Relaxed surfaces of Y10N12Hf (I4mm)

Miller indices refer to the conventional cell with roughly a = 3.4 Å, c = 55.6 Å. A slab's termination, or an adsorbate's site, needn't be the most stable one. Unless it was free, the lattice is the bulk crystal's, which may come from another functional.

A (110) slab (5 Hf, 60 N and 50 Y atoms), relaxed in r2SCAN:
115
Lattice="4.8263 0 0 -2.4132 27.8951 0 0 0 24.9527" pbc="T T F"
Y 0 5.233 7.635
Y 2.413 7.692 7.639
Y 0 10.166 7.637
Y 2.413 12.633 7.635
Y 0 15.101 7.63
Y 2.413 17.583 7.63
Y 0 20.054 7.646
N 2.413 0.459 7.699
Y 2.413 2.725 7.667
N 0 3.008 7.728
N 2.413 5.364 7.694
N 0 7.854 7.683
N 2.413 10.309 7.682
N 0 12.782 7.677
N 2.413 15.254 7.675
N 0 17.741 7.673
N 2.413 20.211 7.706
Y 2.413 22.625 7.725
N 0 22.813 7.768
N 0 26.966 7.785
Y 2.413 27.387 7.896
N 2.413 24.962 8.04
Hf 0 24.952 8.108
N 2.413 2.731 10.016
Y 0 2.767 10.041
Y 2.413 5.226 10.023
N 0 5.303 10.016
Y 0 7.695 10.026
N 2.413 7.757 10.009
N 0 10.245 10.007
Y 2.413 10.165 10.025
Y 0 12.634 10.024
N 2.413 12.71 10.005
Y 2.413 15.103 10.02
N 0 15.178 10.001
Y 0 17.564 10.017
N 2.413 17.644 10.003
Y 2.413 20.026 10.024
N 0 20.084 10.014
Y 2.413 0.245 10.091
N 0 0.501 10.081
Y 0 22.461 10.119
N 2.413 22.629 10.083
N 0 24.812 10.19
Hf 2.413 24.947 10.203
N 2.413 26.974 10.168
N 2.413 0.504 12.476
Y 2.413 2.763 12.476
N 0 2.979 12.476
Y 0 5.234 12.476
N 2.413 5.326 12.476
Y 2.413 7.688 12.476
N 0 7.823 12.476
Y 0 10.161 12.476
N 2.413 10.27 12.476
Y 2.413 12.628 12.476
N 0 12.74 12.476
Y 0 15.092 12.476
N 2.413 15.198 12.476
Y 2.413 17.555 12.476
N 0 17.658 12.476
Y 0 19.986 12.476
N 2.413 20.102 12.476
Y 2.413 22.491 12.476
N 0 22.636 12.476
N 2.413 24.907 12.476
Hf 0 24.974 12.476
N 0 26.976 12.476
Y 2.413 27.527 12.476
Y 0 22.461 14.834
N 0 24.812 14.763
Hf 2.413 24.947 14.75
N 2.413 26.974 14.785
Y 2.413 0.245 14.861
N 0 0.501 14.872
N 2.413 2.731 14.936
Y 0 2.767 14.911
Y 2.413 5.226 14.93
N 0 5.303 14.936
Y 0 7.695 14.926
N 2.413 7.757 14.944
N 0 10.245 14.946
Y 2.413 10.165 14.928
Y 0 12.634 14.929
N 2.413 12.71 14.948
Y 2.413 15.103 14.933
Y 0 17.564 14.936
N 2.413 17.644 14.95
Y 2.413 20.026 14.928
N 0 20.084 14.938
N 2.413 22.629 14.87
N 0 15.178 14.952
Hf 0 24.952 16.844
N 2.413 24.962 16.912
Y 2.413 27.387 17.057
N 0 3.008 17.225
N 2.413 20.211 17.247
Y 2.413 22.625 17.228
N 0 22.813 17.185
N 0 26.966 17.168
N 2.413 0.459 17.254
Y 2.413 2.725 17.285
Y 0 5.233 17.318
N 2.413 5.364 17.258
Y 2.413 7.692 17.314
N 0 7.854 17.27
Y 0 10.166 17.316
N 2.413 10.309 17.27
Y 2.413 12.633 17.317
N 0 12.782 17.276
Y 0 15.101 17.322
N 2.413 15.254 17.278
Y 2.413 17.583 17.322
N 0 17.741 17.28
Y 0 20.054 17.307

A (001) slab (1 Hf, 12 N and 10 Y atoms), relaxed in r2SCAN with the first 14 atoms held:
23
Lattice="3.4127 0 0 0 3.4127 0 0 0 40.9605" pbc="T T F"
Y 0 0 12.599
N 1.706 1.706 12.719
Y 1.706 1.706 15.082
N 0 0 15.2
Y 0 0 17.564
N 1.706 1.706 17.683
Y 1.706 1.706 20.046
N 0 0 20.164
Y 0 0 22.529
N 1.706 1.706 22.649
Y 1.706 1.706 25.005
N 0 0 25.117
Y 0 0 27.514
N 1.706 1.706 27.667
Y 0 0 7.772
N 1.706 1.706 7.82
N 0 0 10.167
Y 1.706 1.706 10.167
N 0 0 29.89
Hf 1.706 1.706 29.896
N 1.706 1.706 31.904
Y 0 0 32.516
N 1.706 1.706 33.297

A (112) slab (5 Hf, 60 N and 50 Y atoms), relaxed in r2SCAN with the first 42 atoms held:
115
Lattice="4.8263 0 0 0 27.9993 0 0 0 27.1284" pbc="T T F"
Y 0 19.576 11.55
N 2.413 19.687 11.56
Y 2.413 22.075 11.766
N 0 22.228 11.779
N 2.413 24.426 11.969
Hf 0 24.46 11.972
N 0 26.445 12.144
Y 2.413 27.223 12.211
N 0 27.851 12.266
Y 0 2.078 12.458
N 2.413 2.215 12.47
Y 2.413 4.537 12.671
N 0 4.65 12.681
Y 0 7.008 12.885
N 2.413 7.128 12.895
Y 2.413 9.482 13.099
N 0 9.6 13.109
Y 0 11.955 13.313
N 2.413 12.073 13.323
Y 2.413 14.428 13.527
N 0 14.545 13.537
Y 0 16.902 13.741
N 2.413 17.021 13.751
Y 2.413 19.368 13.954
N 0 19.479 13.964
Y 0 21.867 14.17
N 2.413 22.02 14.184
N 0 24.218 14.374
Hf 2.413 24.252 14.377
N 2.413 26.237 14.548
Y 0 27.015 14.616
N 2.413 27.643 14.67
Y 2.413 1.87 14.863
N 0 2.007 14.874
Y 0 4.329 15.075
N 2.413 4.442 15.085
Y 2.413 6.8 15.289
N 0 6.92 15.299
Y 0 9.274 15.503
N 2.413 9.392 15.513
Y 2.413 11.747 15.717
N 0 11.865 15.727
Y 0 2.864 7.672
N 2.413 2.909 7.706
Y 2.413 5.131 7.905
N 0 5.163 7.92
Y 0 7.536 8.095
N 2.413 7.653 8.132
Y 2.413 9.972 8.291
N 0 10.081 8.341
Y 0 12.423 8.501
N 2.413 12.55 8.553
Y 2.413 14.883 8.714
N 0 15.011 8.771
Y 0 17.357 8.938
N 2.413 17.484 8.999
Y 2.413 19.808 9.174
N 0 19.917 9.235
Y 0 22.308 9.394
N 2.413 22.451 9.445
N 2.413 26.589 9.744
N 0 24.616 9.835
Y 2.413 2.22 9.935
N 0 2.523 9.903
Hf 2.413 24.603 9.868
Y 0 27.045 9.923
N 2.413 27.96 9.984
Y 0 4.812 10.283
N 2.413 4.958 10.264
N 0 7.379 10.44
Y 2.413 7.281 10.47
Y 0 9.744 10.671
N 2.413 9.834 10.659
Y 2.413 12.202 10.879
N 0 12.284 10.862
Y 0 14.664 11.091
N 2.413 14.747 11.084
Y 2.413 17.122 11.314
N 0 17.21 11.305
Y 0 14.23 15.953
N 2.413 14.299 15.988
Y 2.413 16.688 16.176
N 0 16.759 16.201
Y 0 19.14 16.38
N 2.413 19.193 16.407
Y 2.413 21.564 16.489
N 0 21.73 16.548
N 2.413 23.917 16.65
Hf 0 24.091 16.614
N 0 26.139 16.921
Y 2.413 27.388 17.148
N 0 27.557 17.113
Y 0 1.803 17.218
N 2.413 1.801 17.203
N 0 4.257 17.43
Y 2.413 4.183 17.451
N 2.413 6.721 17.64
Y 0 6.636 17.666
Y 2.413 9.097 17.879
N 0 9.192 17.851
Y 0 11.556 18.095
N 2.413 11.655 18.073
Y 2.413 14.01 18.327
N 0 14.13 18.303
N 2.413 16.616 18.525
Y 0 16.485 18.554
N 0 19.071 18.708
Hf 2.413 23.776 18.724
Y 2.413 18.945 18.756
N 0 23.812 18.77
Y 0 21.478 18.883
N 2.413 21.627 18.865
Y 0 26.089 19.197
N 2.413 25.705 19.36
N 2.413 27.044 19.461

A (114) slab (5 Hf, 60 N and 50 Y atoms), relaxed in r2SCAN with the first 44 atoms held:
115
Lattice="4.8263 0 0 2.4132 28.3096 0 0 0 26.9448" pbc="T T F"
Y 2.413 8.761 11.295
N 4.826 8.877 11.315
N 2.413 23.747 11.439
Hf 4.826 23.781 11.445
Y 4.826 11.207 11.718
N 2.413 11.323 11.738
N 4.826 25.744 11.784
Y 2.413 26.513 11.917
N 4.826 27.134 12.025
Y 2.413 13.652 12.141
N 4.826 13.769 12.161
Y 2.413 1.026 12.406
N 4.826 1.162 12.429
Y 4.826 16.099 12.565
N 2.413 16.217 12.585
Y 4.826 3.458 12.826
N 2.413 3.57 12.846
Y 2.413 18.539 12.987
N 4.826 18.649 13.006
Y 2.413 5.903 13.249
N 4.826 6.021 13.27
Y 4.826 21.011 13.414
N 2.413 21.162 13.44
Y 4.826 8.35 13.673
N 2.413 8.466 13.693
N 4.826 23.335 13.816
Hf 2.413 23.369 13.822
Y 2.413 10.795 14.096
N 4.826 10.912 14.116
N 2.413 25.333 14.162
Y 4.826 26.102 14.295
N 2.413 26.723 14.403
Y 4.826 13.241 14.519
N 2.413 13.357 14.539
Y 4.826 0.615 14.784
N 2.413 0.751 14.807
Y 2.413 15.688 14.942
N 4.826 15.806 14.963
Y 2.413 3.047 15.204
N 4.826 3.159 15.224
Y 4.826 18.127 15.364
N 2.413 18.237 15.383
Y 4.826 5.491 15.627
N 2.413 5.61 15.648
Y 2.413 2.202 7.699
N 4.826 2.244 7.736
Y 4.826 17.31 7.768
N 2.413 17.351 7.839
Y 4.826 4.44 8.123
N 2.413 4.467 8.142
Y 2.413 19.529 8.277
N 4.826 19.508 8.307
Y 2.413 6.817 8.522
N 4.826 6.925 8.573
Y 4.826 21.901 8.705
N 2.413 22.011 8.754
Y 4.826 9.216 8.942
N 2.413 9.304 9.003
N 4.826 24.121 9.335
Y 2.413 11.629 9.376
N 4.826 11.722 9.43
Hf 2.413 24.107 9.374
N 2.413 26.093 9.412
Y 4.826 26.547 9.627
Y 4.826 13.991 9.796
N 2.413 14.082 9.846
N 2.413 27.439 9.764
Y 4.826 1.38 9.906
N 2.413 1.671 9.894
Y 2.413 16.453 9.979
N 4.826 16.598 9.971
Y 2.413 3.92 10.47
N 4.826 4.065 10.459
Y 4.826 18.971 10.618
N 2.413 19.087 10.607
N 2.413 6.454 10.844
Y 4.826 6.352 10.872
N 4.826 21.52 11.021
Y 2.413 21.382 11.078
Y 2.413 20.537 15.695
N 4.826 20.691 15.765
Hf 4.826 23.032 16.038
Y 2.413 7.941 16.062
N 4.826 8.019 16.115
N 2.413 22.861 16.062
N 2.413 10.435 16.511
Y 4.826 10.363 16.481
N 4.826 25.038 16.515
N 4.826 26.43 16.838
Y 2.413 26.285 16.851
N 4.826 0.321 17.101
Y 2.413 0.36 17.13
Y 2.413 12.9 17.112
N 4.826 12.991 17.14
Y 4.826 15.395 17.306
N 2.413 15.514 17.267
N 2.413 2.733 17.532
Y 4.826 2.707 17.561
Y 2.413 17.766 17.716
N 4.826 17.859 17.681
Y 2.413 5.114 17.983
N 4.826 5.142 17.951
Y 4.826 20.248 18.071
N 2.413 20.389 18.075
Hf 2.413 22.54 18.115
N 4.826 22.57 18.164
N 2.413 7.515 18.377
Y 4.826 7.495 18.411
Y 2.413 9.893 18.828
N 4.826 9.964 18.807
Y 4.826 24.804 18.78
N 2.413 24.403 18.927
N 2.413 25.724 19.134
N 2.413 12.13 19.252
Y 4.826 12.13 19.339

A (114) slab (5 Hf, 60 N and 50 Y atoms), relaxed in r2SCAN with the first 42 atoms held:
115
Lattice="4.8263 0 0 2.4132 28.3096 0 0 0 27.0727" pbc="T T F"
Y 4.826 9.172 11.559
N 2.413 9.289 11.579
Hf 2.413 24.192 11.709
N 4.826 24.158 11.703
Y 2.413 11.618 11.983
N 4.826 11.735 12.003
N 2.413 26.156 12.049
Y 4.826 26.925 12.182
N 2.413 27.545 12.289
Y 4.826 14.064 12.406
N 2.413 14.18 12.426
Y 4.826 1.438 12.67
N 2.413 1.573 12.694
Y 2.413 16.511 12.829
N 4.826 16.629 12.849
Y 2.413 3.87 13.091
N 4.826 3.982 13.11
Y 4.826 18.95 13.251
N 2.413 19.06 13.27
Y 4.826 6.314 13.514
N 2.413 6.433 13.534
Y 2.413 21.422 13.679
N 4.826 21.573 13.705
Y 2.413 8.761 13.937
N 4.826 8.877 13.957
N 2.413 23.747 14.081
Hf 4.826 23.781 14.087
Y 4.826 11.207 14.36
N 2.413 11.323 14.381
N 4.826 25.744 14.427
Y 2.413 26.513 14.56
N 4.826 27.134 14.667
Y 2.413 13.652 14.784
N 4.826 13.769 14.804
Y 2.413 1.026 15.048
N 4.826 1.162 15.071
Y 4.826 16.099 15.207
N 2.413 16.217 15.227
Y 4.826 3.458 15.469
N 2.413 3.57 15.488
Y 2.413 18.539 15.629
N 4.826 18.649 15.648
Y 4.826 15.297 7.608
N 2.413 15.328 7.676
N 2.413 2.644 8.002
Y 4.826 2.602 7.966
Y 2.413 17.52 8.112
N 4.826 17.515 8.141
Y 2.413 4.841 8.391
N 4.826 4.871 8.41
Y 4.826 19.876 8.532
N 2.413 19.941 8.579
Y 4.826 7.213 8.787
N 2.413 7.319 8.837
Y 2.413 22.285 8.959
N 4.826 22.384 9.023
Y 2.413 9.618 9.21
N 4.826 9.701 9.268
Y 4.826 11.969 9.638
N 2.413 24.526 9.597
Hf 4.826 24.504 9.634
N 2.413 12.063 9.69
N 4.826 26.49 9.669
Y 2.413 14.433 9.817
N 4.826 14.578 9.806
Y 2.413 26.942 9.887
N 4.826 27.836 10.025
Y 2.413 1.779 10.172
N 4.826 2.078 10.16
N 2.413 17.084 10.446
Y 4.826 16.957 10.454
Y 4.826 4.323 10.736
N 2.413 4.473 10.724
N 4.826 19.464 10.841
Y 2.413 19.399 10.876
Y 2.413 6.76 11.138
N 4.826 6.867 11.118
Y 4.826 21.794 11.336
N 2.413 21.938 11.299
Y 2.413 5.908 15.895
N 4.826 5.994 15.948
Y 4.826 20.949 15.961
N 2.413 21.104 16.031
Y 4.826 8.334 16.319
N 4.826 23.268 16.33
Hf 2.413 23.436 16.304
N 2.413 8.407 16.354
N 2.413 25.442 16.78
Y 2.413 10.871 16.953
N 4.826 10.965 16.982
Y 4.826 13.359 17.146
N 2.413 13.476 17.107
Y 4.826 26.687 17.111
N 2.413 26.834 17.097
N 2.413 0.717 17.361
Y 4.826 0.76 17.39
N 4.826 15.855 17.54
Y 2.413 15.747 17.563
Y 2.413 3.103 17.823
N 4.826 3.13 17.797
N 2.413 18.273 17.948
Y 4.826 18.166 17.981
N 2.413 5.49 18.215
Y 4.826 5.477 18.251
Y 2.413 20.65 18.336
N 4.826 20.786 18.337
Hf 4.826 22.943 18.383
N 2.413 22.974 18.432
N 4.826 7.937 18.647
Y 2.413 7.867 18.665
Y 2.413 25.209 19.044
N 2.413 10.102 19.095
Y 4.826 10.102 19.18
N 4.826 24.806 19.191
N 4.826 26.127 19.397

A (116) slab (5 Hf, 60 N and 50 Y atoms), relaxed in r2SCAN with the first 44 atoms held:
115
Lattice="4.8263 0 0 0 28.8192 0 0 0 26.695" pbc="T T F"
Y 2.413 4.99 11.229
N 0 5.107 11.259
Y 0 15.208 11.388
N 2.413 15.324 11.418
N 0 24.885 11.406
Y 2.413 25.64 11.602
N 0 26.25 11.76
Y 0 7.394 11.853
N 2.413 7.508 11.882
Y 2.413 17.605 12.01
N 0 17.713 12.038
Y 0 28.413 12.322
N 2.413 28.546 12.356
Y 2.413 9.796 12.476
N 0 9.911 12.506
Y 0 20.033 12.64
N 2.413 20.181 12.678
Y 2.413 1.983 12.942
N 0 2.093 12.97
Y 0 12.199 13.1
N 2.413 12.313 13.129
N 0 22.316 13.232
Hf 2.413 22.35 13.241
Y 0 4.384 13.565
N 2.413 4.501 13.595
Y 2.413 14.602 13.724
N 2.413 24.279 13.742
N 0 14.718 13.754
Y 0 25.034 13.938
N 2.413 25.644 14.096
Y 2.413 6.788 14.189
N 0 6.902 14.218
Y 0 16.998 14.345
N 2.413 17.106 14.373
Y 2.413 27.807 14.657
N 0 27.94 14.692
Y 0 9.19 14.812
N 2.413 9.305 14.842
Y 2.413 19.427 14.976
N 0 19.575 15.014
Y 0 1.376 15.277
N 2.413 1.486 15.306
Y 2.413 11.592 15.436
N 0 11.706 15.465
Y 0 1.127 7.726
N 2.413 1.169 7.759
Y 2.413 11.387 7.799
N 0 11.416 7.865
Y 0 21.514 8.049
N 2.413 21.581 8.115
Y 2.413 3.322 8.323
N 0 3.344 8.354
N 2.413 13.547 8.51
Y 0 13.555 8.477
Y 0 5.648 8.939
N 0 23.484 8.907
N 2.413 5.737 8.99
Hf 2.413 23.473 8.989
N 0 15.937 9.147
Y 2.413 15.868 9.1
N 2.413 25.454 9.131
Y 0 25.914 9.351
N 2.413 26.775 9.546
Y 2.413 7.944 9.555
N 0 8.021 9.603
Y 0 18.144 9.733
N 2.413 18.187 9.77
Y 2.413 0.163 9.873
N 0 0.422 9.873
Y 0 10.365 9.938
N 2.413 10.515 9.934
Y 2.413 20.51 10.212
N 0 20.683 10.217
Y 0 2.619 10.636
N 2.413 2.76 10.624
Y 2.413 12.819 10.78
N 0 12.956 10.767
N 2.413 22.843 10.99
Hf 0 22.927 11.047
N 2.413 21.698 15.474
Hf 0 21.851 15.453
N 0 3.837 15.936
Y 2.413 3.782 15.893
Y 0 13.988 16.059
N 2.413 14.065 16.09
N 0 23.804 16.059
Y 2.413 25.005 16.486
N 0 25.155 16.496
Y 0 6.246 16.736
N 2.413 6.295 16.766
Y 2.413 16.449 16.88
N 0 16.549 16.903
N 2.413 27.308 16.928
Y 0 27.351 16.973
Y 2.413 8.692 17.135
N 0 8.774 17.091
Y 0 18.973 17.271
N 2.413 19.128 17.278
Hf 2.413 21.245 17.499
N 0 0.802 17.558
Y 2.413 0.804 17.585
N 0 21.26 17.55
Y 0 10.993 17.744
N 2.413 11.032 17.708
Y 0 3.127 18.198
N 2.413 3.175 18.186
N 0 13.43 18.346
Y 0 23.443 18.318
Y 2.413 13.345 18.361
N 2.413 23.05 18.442
N 0 5.305 18.817
N 2.413 24.348 18.754
Y 2.413 5.299 18.892
Y 0 15.541 19.042
N 2.413 15.548 18.952
